Relaxed structures from a DFT study of the ligand transfer F* + Al(CH3)3 → CH3* + AlF(CH3)2, which hands CH3 to a top Sn atom (originally bonded to 6 F) on SnF4(001)

They can include metastable forms and reference structures, such as a clean host or a free molecule. Learned potentials proposed many of the starting structures, and made any amorphous part.

A slab (AlC3F120H9Sn30), relaxed in r2SCAN+rVV10 with the first 40 atoms held:
163
Lattice="12.8433 0 0 0.0001 12.8432 0 0 0 27.5" pbc="T T F"
F 6.421 -0.001 6
F 2.568 1.284 6
F 11.558 2.568 6
F 7.705 3.852 6
F 3.853 5.136 6
F 0 6.421 6
F 8.99 7.705 6
F 5.137 8.99 6
F 1.284 10.274 6
F 10.274 11.558 6
Sn 6.421 -0.001 7.871
F 4.495 0.642 7.851
F 10.916 0.641 7.852
Sn 2.568 1.284 7.872
F 0.641 1.926 7.852
F 7.064 1.926 7.851
Sn 11.558 2.568 7.872
F 3.21 3.21 7.852
F 9.632 3.211 7.852
Sn 7.705 3.852 7.871
F 5.779 4.495 7.852
F 12.201 4.494 7.852
Sn 3.852 5.137 7.871
F 1.926 5.779 7.852
F 8.348 5.779 7.852
Sn -0.001 6.421 7.871
F 4.495 7.063 7.851
F 10.916 7.063 7.852
Sn 8.99 7.705 7.872
F 0.642 8.347 7.852
F 7.063 8.348 7.852
Sn 5.137 8.989 7.871
F 3.21 9.632 7.852
F 9.633 9.632 7.852
Sn 1.284 10.274 7.872
F 5.779 10.916 7.852
F 12.201 10.916 7.852
Sn 10.274 11.558 7.872
F 1.927 12.2 7.852
F 8.348 12.2 7.852
F 0.005 0.002 9.799
F 6.418 0 9.761
F 2.57 1.284 9.762
F 8.985 1.29 9.816
F 5.14 2.568 9.815
F 11.558 2.57 9.762
F 1.284 3.852 9.812
F 7.705 3.854 9.762
F 3.854 5.137 9.762
F 10.272 5.136 9.817
F 6.422 6.422 9.821
F 12.842 6.42 9.762
F 2.569 7.705 9.815
F 8.989 7.704 9.762
F 5.136 8.99 9.762
F 11.56 8.984 9.8
F 1.285 10.274 9.762
F 7.699 10.271 9.816
F 3.855 11.559 9.813
F 10.275 11.558 9.762
Sn -0.001 0 11.689
F 4.506 0.638 11.712
F 10.918 0.648 11.688
Sn 8.989 1.283 11.707
F 0.635 1.927 11.703
F 7.065 1.927 11.718
Sn 5.138 2.569 11.705
F 3.211 3.212 11.704
F 9.628 3.21 11.714
Sn 1.284 3.852 11.702
F 5.784 4.494 11.714
F 12.199 4.49 11.708
Sn 10.274 5.136 11.707
F 1.928 5.778 11.704
F 8.349 5.781 11.716
Sn 6.421 6.422 11.712
F 4.496 7.066 11.713
F 10.915 7.064 11.711
Sn 2.568 7.705 11.705
F 0.64 8.346 11.703
F 7.059 8.351 11.716
Sn 11.558 8.989 11.69
F 3.217 9.629 11.707
F 9.63 9.625 11.691
Sn 7.706 10.274 11.707
F 5.78 10.914 11.717
F 12.202 10.916 11.687
Sn 3.853 11.558 11.703
F 1.926 12.202 11.702
F 8.338 12.204 11.691
F 2.552 1.288 13.62
F 9.004 1.263 13.602
F 5.137 2.564 13.596
F 1.277 3.851 13.594
F 3.846 5.139 13.646
F 10.278 5.139 13.599
F 0.012 6.422 13.634
F 6.424 6.42 13.603
F 2.569 7.71 13.597
F 11.549 9.011 13.583
F 1.288 10.269 13.622
F 7.727 10.283 13.602
F 3.853 11.557 13.594
F 10.241 11.57 13.569
F 12.819 12.833 13.582
F 11.534 2.553 13.656
F 7.724 3.837 13.671
F 8.976 7.734 13.658
F 5.154 8.991 13.679
F 6.472 12.826 13.668
F 4.485 0.642 15.496
Sn 2.565 1.284 15.51
F 0.636 1.91 15.532
Sn 11.56 2.571 15.544
F 5.775 4.486 15.549
Sn 3.853 5.134 15.535
Sn 0.002 6.423 15.523
F 10.926 7.082 15.518
Sn 8.993 7.704 15.546
F 0.642 8.351 15.546
Sn 1.284 10.275 15.511
F 12.184 10.92 15.495
Sn 10.276 11.559 15.456
F 1.915 12.201 15.532
Sn 6.412 0.002 15.555
F 10.911 0.623 15.588
F 7.073 1.921 15.577
F 3.199 3.211 15.551
F 9.638 3.211 15.606
Sn 7.706 3.852 15.561
F 12.199 4.497 15.55
F 1.926 5.782 15.566
F 8.353 5.781 15.557
F 4.496 7.059 15.566
F 7.069 8.343 15.615
Sn 5.138 8.988 15.568
F 3.206 9.64 15.57
F 9.638 9.653 15.584
F 5.787 10.914 15.577
F 8.367 12.193 15.642
F 6.281 0.045 17.42
F 2.57 1.266 17.383
F 11.631 2.565 17.414
F 7.675 3.898 17.431
F 3.853 5.122 17.408
F 12.825 6.434 17.396
F 9.069 7.675 17.417
F 5.088 8.979 17.439
F 1.216 10.302 17.383
F 10.437 11.502 17.389
H 8.891 1.144 17.536
H 7.705 10.455 17.551
C 8.989 0.954 18.614
C 7.903 10.543 18.629
H 9.804 1.59 18.967
H 8.176 9.545 18.976
Al 9.298 11.887 18.97
H 8.063 1.32 19.066
H 6.946 10.805 19.086
H 11.579 12.028 20.173
H 10.915 10.378 20.305
C 10.672 11.441 20.332
H 10.265 11.687 21.317

A slab (AlC3F120H9Sn30), relaxed in r2SCAN+rVV10 with the first 40 atoms held:
163
Lattice="12.8433 0 0 0.0001 12.8432 0 0 0 27.5" pbc="T T F"
F 6.421 -0.001 6
F 2.568 1.284 6
F 11.558 2.568 6
F 7.705 3.852 6
F 3.853 5.136 6
F 0 6.421 6
F 8.99 7.705 6
F 5.137 8.99 6
F 1.284 10.274 6
F 10.274 11.558 6
Sn 6.421 -0.001 7.871
F 4.495 0.642 7.851
F 10.916 0.641 7.852
Sn 2.568 1.284 7.872
F 0.641 1.926 7.852
F 7.064 1.926 7.851
Sn 11.558 2.568 7.872
F 3.21 3.21 7.852
F 9.632 3.211 7.852
Sn 7.705 3.852 7.871
F 5.779 4.495 7.852
F 12.201 4.494 7.852
Sn 3.852 5.137 7.871
F 1.926 5.779 7.852
F 8.348 5.779 7.852
Sn -0.001 6.421 7.871
F 4.495 7.063 7.851
F 10.916 7.063 7.852
Sn 8.99 7.705 7.872
F 0.642 8.347 7.852
F 7.063 8.348 7.852
Sn 5.137 8.989 7.871
F 3.21 9.632 7.852
F 9.633 9.632 7.852
Sn 1.284 10.274 7.872
F 5.779 10.916 7.852
F 12.201 10.916 7.852
Sn 10.274 11.558 7.872
F 1.927 12.2 7.852
F 8.348 12.2 7.852
F 6.424 -0.001 9.761
F 2.567 1.284 9.762
F 8.988 1.283 9.812
F 5.142 2.57 9.818
F 11.557 2.568 9.762
F 1.283 3.858 9.801
F 7.706 3.852 9.762
F 3.853 5.139 9.762
F 10.273 5.136 9.814
F 0 6.422 9.762
F 6.42 6.419 9.821
F 2.57 7.705 9.816
F 8.988 7.705 9.762
F 5.137 8.987 9.762
F 11.559 8.99 9.811
F 1.284 10.272 9.762
F 7.702 10.273 9.815
F 3.857 11.552 9.817
F 10.272 11.558 9.762
F 12.837 12.84 9.799
F 4.504 0.638 11.694
F 10.916 0.639 11.704
Sn 8.989 1.283 11.702
F 0.641 1.925 11.687
F 7.062 1.927 11.717
Sn 5.136 2.567 11.709
F 3.212 3.216 11.692
F 9.624 3.212 11.708
Sn 1.284 3.852 11.691
F 5.782 4.491 11.715
F 12.202 4.496 11.701
Sn 10.274 5.136 11.704
F 1.928 5.777 11.712
F 8.347 5.776 11.714
Sn 6.421 6.419 11.712
F 4.493 7.059 11.717
F 10.914 7.063 11.703
Sn 2.568 7.706 11.706
F 7.058 8.347 11.714
F 0.643 8.351 11.707
Sn 11.557 8.989 11.702
F 3.215 9.631 11.713
F 9.631 9.629 11.702
Sn 7.704 10.272 11.705
F 5.777 10.916 11.719
F 12.206 10.915 11.704
Sn 3.853 11.558 11.707
F 1.924 12.195 11.689
F 8.336 12.203 11.711
Sn -0.001 12.841 11.689
F 0.023 0.009 13.582
F 2.599 1.274 13.573
F 8.988 1.284 13.594
F 5.115 2.558 13.604
F 11.559 2.574 13.621
F 1.294 3.83 13.584
F 10.272 5.132 13.596
F 6.417 6.421 13.604
F 12.828 6.418 13.633
F 2.565 7.702 13.598
F 8.995 7.707 13.647
F 11.565 8.99 13.593
F 7.705 10.278 13.597
F 10.285 11.549 13.62
F 3.838 11.579 13.602
F 6.372 0.017 13.671
F 7.68 3.849 13.678
F 3.868 5.101 13.66
F 5.12 9.006 13.671
F 1.309 10.287 13.654
F 10.925 0.64 15.523
Sn 2.565 1.283 15.46
F 0.656 1.922 15.501
Sn 11.556 2.566 15.51
Sn 3.848 5.138 15.549
F 1.916 5.76 15.514
Sn 12.84 6.418 15.523
F 4.492 7.059 15.55
Sn 8.989 7.706 15.536
F 0.643 8.344 15.55
Sn 1.282 10.27 15.542
F 12.206 10.93 15.527
Sn 10.277 11.557 15.51
F 8.356 12.199 15.5
F 4.474 0.649 15.642
F 7.056 1.926 15.582
F 3.202 3.189 15.595
F 9.635 3.203 15.558
Sn 7.703 3.853 15.568
F 5.771 4.494 15.624
F 12.2 4.489 15.551
F 8.341 5.782 15.559
F 10.915 7.059 15.566
F 7.067 8.358 15.553
Sn 5.135 8.989 15.561
F 3.203 9.629 15.606
F 9.643 9.63 15.559
F 5.769 10.92 15.578
F 1.931 12.218 15.586
Sn 6.429 12.839 15.558
F 2.4 1.328 17.392
F 11.613 2.537 17.382
F 7.763 3.862 17.438
F 3.769 5.182 17.418
F 0.02 6.408 17.396
F 8.988 7.71 17.409
F 5.164 8.94 17.431
F 1.208 10.281 17.413
F 10.278 11.582 17.383
F 6.559 12.797 17.423
H 3.959 11.697 17.522
H 5.155 2.367 17.559
C 4.927 2.294 18.632
C 3.86 11.873 18.603
Al 3.543 0.938 18.971
H 4.628 3.295 18.954
H 3.047 11.233 18.95
H 5.876 2.059 19.121
H 4.787 11.509 19.052
H 1.795 2.386 20.193
H 1.342 0.664 20.305
C 2.172 1.372 20.339
H 2.647 1.313 21.322

A slab (AlC3F120H9Sn30), relaxed in r2SCAN+rVV10 with the first 40 atoms held:
163
Lattice="12.8433 0 0 0.0001 12.8432 0 0 0 27.5" pbc="T T F"
F 6.421 -0.001 6
F 2.568 1.284 6
F 11.558 2.568 6
F 7.705 3.852 6
F 3.853 5.136 6
F 0 6.421 6
F 8.99 7.705 6
F 5.137 8.99 6
F 1.284 10.274 6
F 10.274 11.558 6
Sn 6.421 -0.001 7.871
F 4.495 0.642 7.851
F 10.916 0.641 7.852
Sn 2.568 1.284 7.872
F 0.641 1.926 7.852
F 7.064 1.926 7.851
Sn 11.558 2.568 7.872
F 3.21 3.21 7.852
F 9.632 3.211 7.852
Sn 7.705 3.852 7.871
F 5.779 4.495 7.852
F 12.201 4.494 7.852
Sn 3.852 5.137 7.871
F 1.926 5.779 7.852
F 8.348 5.779 7.852
Sn -0.001 6.421 7.871
F 4.495 7.063 7.851
F 10.916 7.063 7.852
Sn 8.99 7.705 7.872
F 0.642 8.347 7.852
F 7.063 8.348 7.852
Sn 5.137 8.989 7.871
F 3.21 9.632 7.852
F 9.633 9.632 7.852
Sn 1.284 10.274 7.872
F 5.779 10.916 7.852
F 12.201 10.916 7.852
Sn 10.274 11.558 7.872
F 1.927 12.2 7.852
F 8.348 12.2 7.852
F 0.006 0.003 9.816
F 6.419 0 9.762
F 2.57 1.284 9.762
F 8.987 1.29 9.818
F 5.138 2.567 9.821
F 11.559 2.571 9.762
F 1.284 3.85 9.813
F 7.705 3.853 9.762
F 3.852 5.135 9.762
F 10.274 5.134 9.812
F -0.001 6.419 9.762
F 6.421 6.421 9.814
F 2.568 7.705 9.811
F 8.989 7.704 9.762
F 5.135 8.99 9.762
F 11.561 8.985 9.8
F 1.286 10.274 9.762
F 7.7 10.272 9.801
F 3.853 11.56 9.816
F 10.274 11.558 9.762
Sn -0.001 -0.001 11.707
F 4.498 0.64 11.717
F 10.919 0.65 11.693
Sn 8.99 1.283 11.709
F 0.642 1.924 11.716
F 7.066 1.929 11.716
Sn 5.138 2.568 11.711
F 3.21 3.205 11.713
F 9.63 3.21 11.718
Sn 1.285 3.851 11.703
F 5.782 4.493 11.712
F 12.197 4.484 11.712
Sn 10.274 5.136 11.702
F 1.928 5.778 11.704
F 8.345 5.772 11.706
Sn 6.421 6.421 11.705
F 4.494 7.062 11.704
F 10.917 7.064 11.702
Sn 2.568 7.705 11.701
F 7.062 8.349 11.704
F 0.643 8.355 11.703
Sn 11.559 8.99 11.69
F 3.206 9.633 11.707
F 9.632 9.631 11.688
Sn 7.705 10.274 11.691
F 5.78 10.918 11.712
F 12.206 10.914 11.69
Sn 3.852 11.559 11.706
F 1.926 12.203 11.713
F 8.342 12.202 11.692
F 8.998 1.262 13.603
F 5.136 2.564 13.603
F 1.281 3.852 13.595
F 3.858 5.142 13.643
F 10.272 5.138 13.593
F 0.003 6.44 13.616
F 6.426 6.421 13.596
F 2.567 7.713 13.593
F 8.987 7.705 13.623
F 5.137 8.977 13.634
F 11.548 9.013 13.583
F 7.727 10.283 13.585
F 3.855 11.554 13.598
F 10.283 11.59 13.577
F 12.823 12.828 13.601
F 6.455 0.011 13.659
F 2.551 1.265 13.668
F 11.541 2.516 13.665
F 7.704 3.833 13.678
F 1.268 10.298 13.658
F 4.496 0.636 15.549
F 3.2 3.214 15.546
F 12.202 4.503 15.487
Sn 3.85 5.136 15.533
F 1.927 5.791 15.543
Sn 0 6.423 15.506
F 10.917 7.074 15.532
Sn 8.99 7.704 15.512
F 7.067 8.347 15.548
F 0.626 8.353 15.534
Sn 5.138 8.987 15.524
F 9.635 9.648 15.507
Sn 1.286 10.273 15.546
F 5.799 10.905 15.519
Sn 10.274 11.557 15.463
Sn 6.419 12.839 15.547
F 10.913 0.621 15.641
Sn 2.568 1.283 15.558
F 0.636 1.916 15.576
F 7.058 1.919 15.617
Sn 11.561 2.577 15.552
F 9.63 3.203 15.572
Sn 7.703 3.85 15.567
F 5.775 4.492 15.568
F 8.355 5.782 15.565
F 4.498 7.062 15.564
F 3.212 9.634 15.552
F 12.181 10.921 15.591
F 1.925 12.195 15.607
F 8.368 12.194 15.598
F 2.615 1.314 17.428
F 11.604 2.712 17.417
F 7.697 3.904 17.438
F 3.836 5.136 17.406
F 12.828 6.41 17.379
F 9.016 7.762 17.385
F 5.148 9.007 17.397
F 1.276 10.203 17.417
F 10.228 11.399 17.398
F 6.373 12.762 17.418
H 9.217 1.332 17.523
H 12.709 0.139 17.558
C 12.508 0.019 18.632
C 9.247 1.096 18.596
H 8.239 0.787 18.881
H 0.292 12.037 18.975
Al 10.596 12.554 18.97
H 0.031 0.933 19.107
H 9.463 2.04 19.104
H 9.099 10.856 20.212
H 10.812 10.377 20.349
C 10.118 11.219 20.359
H 10.175 11.713 21.332

A slab (CF119H3Sn30), relaxed in r2SCAN+rVV10 with the first 40 atoms held:
153
Lattice="12.8433 0 0 0.0001 12.8432 0 0 0 27.5" pbc="T T F"
F 6.421 -0.001 6
F 2.568 1.284 6
F 11.558 2.568 6
F 7.705 3.852 6
F 3.853 5.136 6
F 0 6.421 6
F 8.99 7.705 6
F 5.137 8.99 6
F 1.284 10.274 6
F 10.274 11.558 6
Sn 6.421 -0.001 7.871
F 4.495 0.642 7.851
F 10.916 0.641 7.852
Sn 2.568 1.284 7.872
F 0.641 1.926 7.852
F 7.064 1.926 7.851
Sn 11.558 2.568 7.872
F 3.21 3.21 7.852
F 9.632 3.211 7.852
Sn 7.705 3.852 7.871
F 5.779 4.495 7.852
F 12.201 4.494 7.852
Sn 3.852 5.137 7.871
F 1.926 5.779 7.852
F 8.348 5.779 7.852
Sn -0.001 6.421 7.871
F 4.495 7.063 7.851
F 10.916 7.063 7.852
Sn 8.99 7.705 7.872
F 0.642 8.347 7.852
F 7.063 8.348 7.852
Sn 5.137 8.989 7.871
F 3.21 9.632 7.852
F 9.633 9.632 7.852
Sn 1.284 10.274 7.872
F 5.779 10.916 7.852
F 12.201 10.916 7.852
Sn 10.274 11.558 7.872
F 1.927 12.2 7.852
F 8.348 12.2 7.852
F -0.001 -0.001 9.808
F 6.421 0 9.761
F 2.571 1.283 9.762
F 8.979 1.28 9.827
F 5.142 2.557 9.823
F 11.555 2.568 9.761
F 1.282 3.853 9.808
F 7.705 3.85 9.761
F 3.852 5.134 9.761
F 10.274 5.137 9.809
F -0.001 6.421 9.761
F 6.421 6.422 9.809
F 2.569 7.704 9.808
F 8.99 7.709 9.761
F 5.138 8.992 9.761
F 11.56 8.991 9.809
F 1.287 10.274 9.761
F 7.701 10.285 9.827
F 3.864 11.563 9.825
F 10.272 11.559 9.762
Sn 0 0 11.698
F 4.506 0.638 11.735
F 10.917 0.64 11.698
Sn 8.99 1.284 11.716
F 0.632 1.929 11.693
F 7.059 1.916 11.737
Sn 5.136 2.568 11.713
F 3.207 3.209 11.696
F 9.632 3.213 11.7
Sn 1.283 3.852 11.698
F 5.78 4.496 11.696
F 12.201 4.498 11.7
Sn 10.274 5.138 11.699
F 1.923 5.779 11.699
F 8.352 5.789 11.694
Sn 6.422 6.421 11.699
F 4.492 7.054 11.696
F 10.919 7.064 11.699
Sn 2.569 7.704 11.698
F 0.642 8.344 11.698
F 7.063 8.347 11.699
Sn 11.56 8.99 11.699
F 3.213 9.628 11.698
F 9.635 9.633 11.7
Sn 7.706 10.274 11.717
F 5.783 10.926 11.736
F 12.21 10.913 11.696
Sn 3.853 11.558 11.714
F 1.925 12.201 11.696
F 8.338 12.204 11.736
F 0 0 13.589
F 2.521 1.296 13.618
F 9.02 1.301 13.605
F 5.119 2.6 13.601
F 11.569 2.576 13.638
F 1.28 3.858 13.589
F 7.718 3.902 13.619
F 3.844 5.141 13.637
F 10.281 5.141 13.59
F 0 6.421 13.647
F 6.422 6.422 13.59
F 2.562 7.701 13.589
F 9 7.697 13.639
F 5.127 8.95 13.625
F 11.563 8.983 13.59
F 7.722 10.243 13.605
F 1.281 10.262 13.636
F 3.822 11.542 13.602
F 10.313 11.55 13.625
F 6.43 12.834 13.796
F 4.443 0.65 15.53
Sn 2.548 1.283 15.509
F 7.066 1.984 15.531
Sn 11.55 2.575 15.527
F 9.634 3.231 15.545
Sn 7.707 3.875 15.51
Sn 3.846 5.126 15.526
Sn 0.001 6.421 15.535
Sn 8.998 7.716 15.528
Sn 5.138 8.968 15.516
Sn 1.295 10.266 15.524
Sn 10.298 11.558 15.516
F 1.901 12.201 15.549
F 10.943 0.641 15.555
F 0.632 1.94 15.575
F 3.19 3.21 15.55
F 5.783 4.525 15.554
F 12.203 4.496 15.565
F 1.925 5.779 15.564
F 8.363 5.791 15.576
F 4.48 7.051 15.566
F 10.919 7.062 15.567
F 0.642 8.345 15.564
F 7.064 8.323 15.553
F 3.21 9.609 15.553
F 9.656 9.63 15.55
F 5.763 10.865 15.556
F 12.215 10.903 15.561
F 8.403 12.188 15.561
Sn 6.423 0.002 15.689
F 2.57 1.273 17.39
F 11.527 2.571 17.401
F 7.707 3.848 17.391
F 3.852 5.104 17.4
F 0.002 6.42 17.409
F 8.992 7.74 17.403
F 5.145 8.969 17.396
F 1.309 10.274 17.399
F 10.301 11.556 17.397
C 6.436 0.015 17.787
H 5.448 0.32 18.124
H 7.195 0.727 18.105
H 6.675 11.851 18.122
